Relaxed structures: amorphous Al0.8Sr0.2O1.4 on GaN

The learned potential PET-MAD made the insulator by melting and quenching. DFT then relaxed each cell, the stacks only partly.

A cell of the glass alone (40 Al, 70 O and 10 Sr atoms), relaxed in r2SCAN:
120
Lattice="12.1848 -0.1299 -0.074 -0.1299 11.7641 -0.193 -0.074 -0.193 11.962" pbc="T T T"
Al 5.556 2.108 0.116
O 5.309 7.182 0.243
Al 6.978 11.496 0.162
O 1.118 3.445 0.323
O 10.752 4.551 0.352
O 1.186 6.116 0.358
O 6.331 9.921 0.538
O 3.458 10.157 0.51
Al 0.853 1.572 0.569
Al 9.699 6.032 0.625
O 0.923 11.586 0.618
O 4.456 3.175 0.846
O 6.908 1.5 1.028
O 11.363 1.661 1.098
O 7.962 5.978 1.158
O 8.491 11.571 1.252
Al 2.111 10.643 1.44
Al 10.84 3.267 1.574
Al 1.568 3.765 2.014
O 10.433 6.763 2.009
Al 8.308 1.561 2.056
O 1.793 2.015 2.187
O 9.298 2.954 2.276
Sr 4.92 8.834 2.304
O 2.931 4.743 2.406
Al 4.434 3.781 2.523
Sr 0.66 7.146 2.489
O 1.94 9.229 2.514
O -0.014 4.069 2.84
O 5.95 4.488 2.841
Al 7.128 5.717 2.763
O 2.852 11.503 2.914
Al 8.336 11.068 3.036
O 6.584 7.329 3.114
Al 2.691 1.411 3.573
Al 9.808 6.437 3.592
O 7.123 9.971 3.633
O 9.935 10.688 3.621
Sr 11.598 0.85 3.716
O 8.152 0.97 3.693
O 4.065 2.52 3.764
O 8.442 5.404 3.88
Al 2.507 10.087 3.948
O 11.977 8.609 4.106
Al 7.438 8.314 4.249
O 9.236 8.005 4.322
Al 10.437 9.287 4.439
Al 11.915 4.328 4.571
O 11.094 5.844 4.561
O 3.809 9.183 4.663
O 1.505 1.513 4.863
Sr 8.402 3.119 4.857
O 11.054 2.889 5.068
O 1.445 10.641 5.262
Al 4.467 2.334 5.515
O 1.082 4.76 5.733
Al 0.508 9.194 5.71
O 3.814 0.695 5.776
O 6.196 2.333 5.795
O 6.883 8.314 5.843
Sr 5.787 10.508 5.79
O 3.804 6.475 5.997
Al 2.081 0.461 6.147
Al 3.348 8.15 6.113
Al 2.733 5.155 6.266
O 10.991 9.46 6.252
O 3.701 3.679 6.413
O 1.624 8.134 6.391
O 11.439 0.408 6.455
Al 11.112 2.112 6.655
Sr 10.128 7.023 6.747
O 9.429 2.308 7.122
O 4.317 8.933 7.343
Al 10.858 10.892 7.358
Al 6.322 2.417 7.507
Sr 6.24 6.866 7.501
Al 0.47 4.622 7.616
O 11.108 5.178 7.579
O 0.198 2.826 7.831
O 2.055 0.371 7.915
O 2.182 4.931 7.991
O 9.218 11.252 8.012
O 4.66 2.187 8.149
O 6.916 3.899 8.181
O 7.19 1.088 8.294
Al 3.506 3.684 8.338
O 6.741 9.633 8.31
Al 8.959 1.26 8.427
O 8.536 6.735 8.427
Al 5.05 9.775 8.615
O 4.817 11.536 8.688
Al 3.513 0.954 8.837
O 11.852 10.668 8.77
Al 8.148 10.247 9.072
Sr 9.508 4.381 9.301
O 2.556 2.512 9.354
Al 1.195 -0.101 9.483
Al 0.789 2.692 9.543
O 4.481 4.638 9.476
Al 6.067 3.948 9.718
Al 6.277 0.642 9.784
O 9.646 1.808 9.886
Al 8.769 7.55 9.949
O 9.257 9.225 9.881
O 0.146 4.254 9.963
O 2.663 11.532 10.028
O 4.665 9.293 10.248
O 6.018 2.298 10.446
O 7.463 11.387 10.367
O 0.519 1.228 10.549
O 7.14 7.618 10.716
O 6.996 4.81 10.828
O 9.64 6.457 10.99
Al 3.855 10.721 11.031
Sr 10.433 -0.097 11.114
Al 5.778 8.5 11.373
O 5.253 0.188 11.494
Al 0.145 4.696 11.631
Sr 3.374 5.2 11.709
Al 6.818 6.191 11.773

A cell of the glass alone (40 Al, 70 O and 10 Sr atoms), relaxed in r2SCAN:
120
Lattice="11.974 -0.337 -0.0399 -0.337 11.9299 -0.1359 -0.0399 -0.1359 12.0929" pbc="T T T"
O 10.74 2.973 0.183
O 1.829 4.896 0.419
O 4.309 8.63 0.441
Al 5.171 10.203 0.399
Al 0.907 6.395 0.549
Al 9.828 6.451 0.512
O 6.849 9.611 0.461
Al 8.024 10.878 0.458
O 11.375 0.259 0.556
Al 6.757 1.626 0.718
Al 0.095 2.258 0.704
O 7.832 3.078 0.66
Al 11 10.499 0.853
Sr 6.48 7.261 1.016
O 5.141 1.803 1.321
Al 9.464 3.353 1.34
O 7.602 0.289 1.368
O 9.51 5.094 1.619
O 9.347 10.355 1.652
O 4.412 10.971 1.774
O 9.548 7.55 1.894
O -0.177 9.922 2.097
O 0.997 6.988 2.16
Sr 2.362 9.27 2.175
O 0.475 2.52 2.393
Sr 2.758 3.248 2.506
Al 10.182 8.999 2.614
Al 4.984 0.629 2.655
O 9.583 2.533 2.838
Al 8.92 6.17 2.936
O 7.209 6.133 2.982
Sr 8.644 0.256 3.57
O 3.505 1.051 3.554
Al 11.168 2.293 3.581
O 6.277 0.846 3.841
Al 1.401 6.475 3.782
O 1.978 4.848 4.113
O 2.525 7.766 4.198
O 10.174 8.971 4.308
O 9.738 6.182 4.436
O 2.26 10.449 4.395
O 10.795 0.841 4.461
O 11.434 3.574 4.793
Al 3.372 0.036 4.951
O 0.111 6.488 5.027
Sr -0.252 11.27 5.049
Sr 6.889 4.882 5.084
Al 10.815 7.588 5.258
Al 2.048 8.964 5.313
Al 6.309 0.905 5.598
Al 1.119 4.544 5.649
Al 10.675 5.046 5.596
O 0.319 8.934 5.82
O 4.623 4.429 5.863
O 4.8 0.041 6.024
O 7.795 0.018 6.031
O 6.476 2.542 6.246
O 2.389 0.463 6.367
O 9.09 4.579 6.38
Sr 9.982 2.243 6.622
O 1.595 3.137 6.708
O 10.135 7.161 6.83
O 2.176 5.495 6.977
Al 3.904 5.585 6.966
O 7.228 6.672 6.978
O 2.435 9.116 7.035
O 11.718 0.566 7.071
Al 5.101 3.217 7.139
O 11.68 4.524 7.093
Al 1.353 1.538 7.314
Al 8.846 6.076 7.292
O 4.429 7.259 7.269
Al 7.96 11.381 7.457
Al 3.8 0.356 7.579
Al 0.7 9.1 7.565
O 9.212 10.209 7.767
Al 6.04 7.381 8.009
O 4.533 1.857 8.079
Al 1.168 4.43 8.088
Al 3.829 8.887 8.08
O -0.218 10.409 8.122
Al 10.589 11.418 8.089
O 4.843 4.677 8.28
O 9.332 0.677 8.391
O 3.893 10.851 8.412
O 5.645 9.068 8.471
O 0.403 7.875 8.765
O 7.097 -0.289 8.912
O 2.144 1.037 8.862
O 0.481 3.142 9.142
O 9.007 5.902 9.054
Sr 10.14 8.383 9.169
Al 5.432 10.633 9.288
O 6.174 6.675 9.618
O 3.134 8.143 9.573
O 1.707 5.397 9.656
Al 1.586 7.177 9.733
O 11.492 0.263 9.805
Al 8.203 0.852 9.855
Al 0.932 1.678 9.97
O 8.769 2.589 9.983
Al 5.091 4.984 10.007
Sr 10.707 4.12 10.101
Al 7.68 5.984 10.157
O 3.985 3.642 10.623
O 6.728 4.529 10.614
Sr 4.084 1.299 10.671
O 4.96 10.849 10.942
O 6.665 1.501 10.982
Al 7.498 3.061 11.013
Al 10.641 -0.423 11.091
O 8.891 -0.324 11.136
Al 2.716 4.732 11.058
O 4.083 6.014 11.135
Al 3.532 7.665 11.241
O 10.619 9.815 11.314
O 1.774 7.397 11.535
O 1.391 1.929 11.633
O 8.383 6.591 11.614
O 11.267 6.006 11.785

A cell of the glass alone (40 Al, 70 O and 10 Sr atoms), relaxed in r2SCAN:
120
Lattice="11.6425 -0.1594 0.1032 -0.1594 11.7152 0.2277 0.1032 0.2277 11.9444" pbc="T T T"
O 4.326 2.646 0.244
Al 11.347 3.603 0.402
O 3.772 5.475 0.408
Sr 9.006 5.992 0.494
O 0.202 2.136 0.57
O 0.007 8.8 0.631
Al 7.518 8.925 0.58
Al 5.704 10.917 0.552
Al 10.735 0.685 0.7
O 9.075 1.232 0.821
O 7.471 10.656 0.83
O 6.15 0.93 0.934
O 7.691 3.954 0.873
Al 2.081 5.303 0.965
Sr 3.751 7.886 1.087
Al 0.443 10.458 1.098
Al 4.269 4.015 1.266
O 2.038 11.083 1.408
O 10.743 4.549 1.702
O 1.408 6.73 1.672
Al 7.627 0.495 1.777
O 4.695 10.231 1.797
Al 0.051 7.697 2.083
O 7.774 8.051 2.064
O 2.686 4.166 2.237
O 10.888 11.191 2.179
Al 7.272 3.66 2.5
O 5.55 4.159 2.542
Al 3.266 10.721 2.636
O 10.17 6.838 2.77
O 7.8 2.048 3.008
O 4.843 6.95 3.03
O 0.147 9.108 3.128
Al 10.175 4.765 3.311
O 2.869 9.132 3.324
O 8.301 4.833 3.425
Al 8.887 7.917 3.381
O 7.115 11.231 3.442
O 2.333 1.878 3.632
Al 4.981 5.426 3.709
Al 10.831 10.629 3.843
Al 2.531 3.544 3.883
O 10.321 2.976 3.956
Sr 5.356 8.992 4.013
O 9.446 9.455 4.085
O 9.763 0.15 4.324
Al 9.077 1.804 4.301
Al 1.441 9.265 4.269
O 3.628 11.418 4.285
Al 2.279 0.487 4.592
Al 8.256 10.666 4.602
O 0.818 10.977 4.581
O 3.862 4.431 4.67
O 11.064 5.166 4.796
Al 7.757 5.609 4.936
O 8.225 7.287 4.904
O 6.048 5.378 5.145
Sr 5.943 0.624 5.252
Al 11.322 3.488 5.341
O 1.459 3.667 5.332
O 8.093 1.982 5.741
O 1.369 8.311 5.709
O 7.141 10.27 5.854
Al 4.836 4.389 6.231
O 2.147 0.96 6.323
O 8.559 4.939 6.287
Sr 10.557 6.732 6.393
O 4.396 8.24 6.515
O 10.914 2.444 6.635
Al 2.134 2.742 6.694
O 3.843 2.925 6.838
Al 7.963 3.378 6.797
Al 2.667 8.631 6.793
O 6.167 3.364 6.979
Sr 7.164 8.344 7.114
O 4.462 5.44 7.583
O 2.341 10.069 7.754
O 5.486 0.617 7.861
Al 4.355 7.101 7.912
Al 5.057 2.331 7.99
Al 1.856 11.728 8.041
Al 11.5 1.992 8.199
O 1.38 3.072 8.228
O 2.659 7.601 8.303
O 0.391 0.424 8.366
O 8.286 3.341 8.475
O 9.354 7.946 8.529
O 10.767 5.234 8.569
Sr 8.211 0.852 9.071
O 5.602 7.411 9.107
O 2.99 0.471 9.188
O 7.145 9.689 9.201
Sr 1.491 5.402 9.333
O 10.345 2.233 9.42
Al 9.658 3.945 9.428
Al 2.531 9.106 9.432
Al 4.455 11.562 9.445
Sr 6.423 4.79 9.479
Al 9.943 6.556 9.467
O 4.238 9.785 9.601
O 5.057 2.729 9.657
Al 8.766 9.189 9.721
O 9.654 10.67 9.719
O 0.775 9.704 9.868
O 8.65 5.541 10.025
Al 5.77 8.934 10
Al 11.317 10.946 10.024
O 11.18 6.941 10.651
O 5.379 0.232 10.759
O 7.397 2.421 10.798
O 2.347 8.069 10.895
Al 0.627 8.339 11.042
Al 5.722 2.017 11.285
O 10.014 3.827 11.29
O 8.641 8.44 11.295
Sr 2.404 1.704 11.422
O 1.285 4.723 11.63
O 5.962 9.131 11.745
O 11.555 11.517 11.698
Al 8.597 2.941 11.919

A cell of the glass alone (40 Al, 70 O and 10 Sr atoms), relaxed in r2SCAN:
120
Lattice="11.7844 -0.2064 -0.1208 -0.2064 11.8864 -0.1054 -0.1208 -0.1054 11.8702" pbc="T T T"
O 11.127 3.892 -0.085
O 4.31 4.586 0.011
Al 9.545 7.523 -0.047
O 7.951 8.407 0.211
O 7.652 0.97 0.388
Al 11.664 2.217 0.357
O 8.951 6.01 0.643
Al 2.221 10.08 0.597
Al 9.576 4.437 0.666
Al 2.869 5.223 0.731
O 10.6 8.886 0.74
Al 0.288 7.994 0.789
Sr 6.313 5.738 0.875
Al 6.318 11.582 0.99
O 3.516 6.779 1.216
Al 7.809 2.491 1.371
O 6.298 3.288 1.631
O 0.966 10.832 1.576
O 3.478 9.595 1.712
Al 11.1 10.223 1.841
O 1.843 4.546 1.901
Al 7.498 8.719 1.915
O 7.491 10.565 1.999
O 0.338 2.215 2.126
O 9.243 3.564 2.115
O 5.938 7.963 2.082
O 5.535 0.589 2.225
O 3.397 2.215 2.293
Al 4.174 8.052 2.282
O 10.423 -0.164 2.415
O 0.087 7.387 2.421
Al 5.128 2.31 2.487
Al 1.898 2.996 2.718
Al 8.5 11.696 2.922
O 8.212 1.499 2.969
O 8.689 7.875 2.958
Sr 3.146 11.706 2.959
Al 10.464 7.756 3.25
Al 11.617 0.901 3.4
O 10.833 9.492 3.458
Al 9.124 2.875 3.706
O 3.77 7.64 3.91
O 1.561 1.04 4.036
Sr 1.518 5.96 4.056
O 5.337 2.917 4.169
O 10.621 2.229 4.308
O 1.721 3.576 4.372
O 8.522 11.083 4.6
O 8.106 3.757 4.795
O 10.643 6.953 4.794
Al 10.19 10.353 4.877
O 11.242 -0.034 4.993
Sr 8.073 6.397 5.172
Al 1.906 2.162 5.347
Al 6.712 2.828 5.337
O 3.732 5.254 5.329
Al 4.255 6.909 5.412
Al 4.312 3.656 5.467
O 6.881 1.221 5.939
Al 10.86 1.481 5.903
O 3.43 2.276 6.141
Al 8.037 -0.014 6.188
O 5.862 7.063 6.171
O 10.185 9.325 6.247
Al 10.831 7.667 6.395
O 0.752 1.842 6.642
O 5.756 3.673 6.57
O 3.138 7.707 6.557
O 0.714 5.666 6.702
O 9.489 0.814 6.872
O 10.473 3.147 7.137
O 7.269 10.725 7.243
O 9.528 6.867 7.326
Al 1.763 6.963 7.343
Sr 5.143 9.071 7.412
O 0.483 8.184 7.515
Al -0.155 4.598 7.753
Sr 4.874 1.752 8.072
Al 9.781 1.929 8.207
Sr 5.688 5.378 8.278
Al 1.055 1.926 8.361
Sr 9.477 9.524 8.578
O 1.1 3.676 8.68
O 2.485 6.354 8.822
O 11.251 1.27 8.934
Al 9.388 6.102 8.876
O 2.21 0.809 9.02
O 8.141 4.915 9.008
Sr 1.44 9.843 9.028
Al 6.897 10.857 8.971
O 10.953 5.199 9.147
O 5.29 11.533 9.067
O 3.783 3.874 9.204
O 6.901 9.111 9.226
Al 2.328 4.732 9.385
O 3.766 9.35 9.435
O 8.606 2.095 9.46
O 8.314 11.394 9.804
O 6.109 3.282 9.89
O 11.298 10.518 9.85
Al 7.774 3.556 9.998
O 8.948 7.405 10.035
Al 11.426 0.255 10.376
Al 4.397 10.694 10.369
O 5.952 6.729 10.462
Al 7.176 7.945 10.465
Al 4.573 3.295 10.7
Al 2.562 0.901 10.772
Sr 3.608 7.418 10.756
Al 8.63 0.915 10.884
Al -0.085 5.315 10.907
O 4.043 1.692 10.959
O 1.677 5.133 11.041
O 2.73 11.113 11.183
O 0.965 1.434 11.345
O 10.28 1.034 11.524
O 11.114 6.589 11.459
O 5.526 10.489 11.638
O 8.248 3.347 11.685
O 1.461 8.559 11.689

A cell of the glass alone (40 Al, 70 O and 10 Sr atoms), relaxed in r2SCAN:
120
Lattice="11.6088 0.046 0.0706 0.046 11.5907 -0.0065 0.0706 -0.0065 11.8698" pbc="T T T"
Al 7.985 4.54 0.18
Al 4.532 7.018 0.311
O 0.097 0.125 0.39
O 3.708 8.736 0.485
O 7.057 0.769 0.566
O 2.039 4.05 0.667
O 8.461 6.061 0.957
Sr 6.312 10.017 1.006
O 6.025 7.526 1.051
Sr 4.873 3.576 1.179
O 7.225 3.431 1.253
O 9.631 1.906 1.369
O 4.088 5.789 1.497
Al 7.872 1.881 1.671
O 10.739 8.036 1.682
Al 0.81 8.397 1.663
O 4.053 11.242 1.908
Al 7.295 6.906 2.011
Al 3.311 9.668 1.957
Sr 11.005 5.371 2.086
O 1.602 6.965 2.199
Al 1.782 3.428 2.289
O 1.609 9.803 2.283
O 3.044 2.222 2.419
O 0.249 2.73 2.477
O 7.951 8.505 2.461
Al 2.929 6.024 2.783
Al 9.616 8.172 2.987
Al 10.148 2.315 3.078
O 4.31 9.205 3.326
Sr 1.442 0.453 3.438
O 8.108 1.678 3.376
O 9.608 3.959 3.43
O 6.554 10.905 3.352
O 7.051 5.819 3.455
O 4.853 3.949 3.646
O 2.049 4.659 3.59
Al 4.763 11.111 3.594
O 9.61 9.75 3.714
O 9.672 6.644 3.785
Al 3.995 2.484 3.918
Al 7.722 9.742 3.967
O 10.746 0.945 4.068
O 5.206 1.238 4.064
O 4.054 6.555 4.088
Al 8.71 5.221 4.203
Al 5.475 5.44 4.194
Al 7.012 1.008 4.574
Al 3.865 8.18 4.681
Al 10.007 11.149 4.676
O 6.907 8.691 4.995
O 3.52 11.212 4.961
O 2.742 2.497 5.159
O 8.305 11.288 5.202
O 2.235 8.633 5.29
Al 2.005 4.094 5.421
O 8.424 4.848 5.896
O 5.727 5.491 5.935
O 6.743 1.784 6.134
Al 3.076 9.956 6.092
O 0.467 4.421 6.153
O 4.572 8.906 6.178
O 10.537 10.52 6.195
Al 6.353 8.863 6.625
O 3.13 4.67 6.732
Al 7.293 5.844 6.697
Sr 4.492 1.256 6.83
Sr 0.277 8.621 6.942
Al 8.836 10.763 6.951
O 7.522 7.501 7.072
O 6.995 10.493 7.211
Al 4.863 5.009 7.395
Al 11.282 5.397 7.525
O 2.255 10.517 7.499
Sr 8.293 2.714 7.552
O 10.15 6.77 7.567
O 1.01 6.445 7.991
O 9.326 0.431 8.132
Al 2.45 5.591 8.119
O 4.026 6.397 8.198
Al 8.837 7.716 8.198
O 9.18 9.44 8.242
Sr 0.237 1.639 8.269
O 6.608 5.3 8.277
O 4.859 3.494 8.401
O 5.821 8.74 8.496
O 10.838 4.054 8.632
O 2.541 1.686 8.804
Al 6.24 10.426 8.802
O 4.696 11.236 8.928
Al 4.553 7.771 9.114
Al 3.047 10.629 9.055
Al 3.383 3.055 9.334
O 3.22 8.834 9.541
Al 9.37 10.818 9.518
O 2.386 4.497 9.569
O 7.052 2.092 9.7
O 8.291 7.081 9.765
Al 5.887 3.319 9.945
Al 6.815 6.169 9.861
O 7.468 10.805 10.041
O 10.691 9.919 10.298
Al 10.896 4.032 10.404
O 1.937 10.927 10.373
O 5.356 6.996 10.479
O 9.399 0.659 10.749
Al 7.644 0.859 10.777
O 11.622 2.438 10.805
O 4.383 2.827 10.786
O 6.641 4.691 10.863
O 9.35 4 11.104
O 0.135 5.382 11.103
Al 2.567 8.364 11.097
Al 1.887 5.172 11.205
O 2.843 6.648 11.2
Sr 10.213 7.45 11.201
Al 0.456 10.385 11.155
Sr 2.284 1.383 11.687
O 0.991 8.745 11.731
Al 10.599 1.379 11.833

A cell of the glass alone (40 Al, 70 O and 10 Sr atoms), relaxed in r2SCAN:
120
Lattice="11.4797 -0.104 0.0063 -0.104 11.9162 -0.3541 0.0063 -0.3541 12.1086" pbc="T T T"
O 8.875 11.702 -0.266
Sr 3.089 9.801 0.018
Sr 8.777 4.68 0.126
O 4.358 5.628 0.445
O 6.871 7.236 0.358
O 5.958 2.381 0.748
Al 10.269 11.267 0.828
Al 1.271 0.849 1.006
O 1.99 5.771 1.043
O 10.043 9.505 0.983
O 10.506 6.076 1.146
Al 0.615 6.905 1.053
O 0.658 11.292 1.447
Al 3.521 6.49 1.71
O 3.534 8.213 1.712
O 2.085 2.027 1.886
Al 5.949 2.591 2.449
Al 10.534 8.731 2.424
O 6.645 -0.121 2.46
O 8.495 4.829 2.506
O 0.566 7.959 2.47
O 3.798 10.718 2.6
O 9.623 0.02 2.686
Al 9.861 5.866 2.821
Sr 6.721 6.902 2.906
O 7.628 2.346 2.962
Al 8.035 0.677 3.117
O 4.649 1.617 3.17
O 9.317 7.6 3.171
Al 3.972 9.038 3.25
O 5.916 4.161 3.297
O 4.136 6.299 3.301
Al 5.16 -0.082 3.393
Al 2.949 2.29 3.375
Sr 1.562 10.931 3.742
O 5.625 8.85 3.834
O 3.072 3.925 3.883
O 10.407 9.755 3.949
Al 7.664 4.014 3.968
O 10.969 5.323 4.018
Al 9.899 11.486 4.008
Al 4.502 4.81 4.192
Sr 1.754 6.758 4.413
O 2.846 8.941 4.604
O 2.308 1.329 4.676
O 7.74 5.677 4.741
O 5.616 11.505 4.704
Al 9.364 8.488 4.763
O 8.45 0.295 4.873
O 11.285 0.431 4.988
Al 6.338 9.823 5.066
O 8.003 9.384 5.292
Al 0.875 1.774 5.533
O 7.849 3.056 5.46
Al 11.079 4.778 5.652
O 4.902 5.263 5.776
O 0.411 3.392 5.9
O 9.818 7.301 5.939
Al 8.114 1.518 6.112
Al 8.517 6.08 6.188
O 0.616 6.05 6.489
Al 5.447 -0.155 6.801
O 9.607 4.776 6.77
O 5.824 10.073 6.769
Sr 3.256 9.177 7.124
O 0.986 1.15 7.206
O 9.559 1.699 7.218
Al 5.501 5.874 7.233
O 3.808 -0.06 7.285
O 6.867 0.865 7.334
O 0.715 8.736 7.27
O 7.264 6.585 7.38
O 10.391 10.899 7.419
Al 11.178 7.179 7.512
O 4.302 7.047 7.802
Al 10.862 0.673 7.875
Al 9.506 3.393 7.872
Sr 8.152 10.036 7.917
Al 2.438 0.62 8.069
Sr 1.61 4.372 8.073
Al 0.162 10.053 8.207
O 9.649 7.8 8.408
O 5.573 4.769 8.571
O 1.561 11.182 8.597
O 7.957 3.106 8.757
O 10.898 3.507 8.903
Al 8.136 7.068 8.892
Al 7.286 1.45 9.018
O 2.692 1.995 9.068
O 0.364 6.592 9.053
Al 7.012 4.453 9.41
Al 3.96 6.871 9.479
O 8.417 0.322 9.726
O 11.179 0.916 9.7
O 8.243 5.623 9.847
O 2.84 8.196 9.834
O 7.602 8.405 9.94
O 11.286 9.976 9.969
O 5.964 1.573 10.132
O 2.749 5.644 10.238
Al 1.529 7.071 10.184
Al 11.197 2.668 10.373
Al 0.748 -0.289 10.526
O 5.351 6.89 10.485
Al 2.547 2.019 10.761
Sr 10.092 8.11 10.919
Al 9.626 0.604 11.053
O 1.277 3.273 11.087
O 6.436 4.189 11.126
Al 6.393 8.176 11.211
O 9.771 2.374 11.334
Al 5.481 2.686 11.363
O 3.765 3.063 11.426
O 2.181 0.399 11.463
O 5.444 9.537 11.601
Al 2.77 4.553 11.712
Al 5.791 5.737 11.716
O 0.865 7.49 11.72
Sr 6.645 -0.305 12.054
O 11.271 0.22 12.07
